Relaxed crystal structures

BiRhTe (Pca21), relaxed in r2SCAN+rVV10:
{"group": "Pca2_1", "cell": {"a": 6.54, "b": 6.532, "c": 6.541}, "sites": [["Rh", "4a", 0.9942, 0.2577, 0], ["Bi", "4a", 0.6326, 0.88, 0.6305], ["Te", "4a", 0.3746, 0.6234, 0.372]]}

Cs2SnTe5 (I4/mcm), relaxed in r2SCAN+rVV10:
{"group": "I4/mcm", "cell": {"a": 8.982, "c": 15.683}, "sites": [["Cs", "4a", 0, 0, 0.25], ["Cs", "4c", 0, 0, 0], ["Sn", "4b", 0, 0.5, 0.25], ["Te", "4d", 0, 0.5, 0], ["Te", "16l", 0.1696, 0.6696, 0.1371]]}
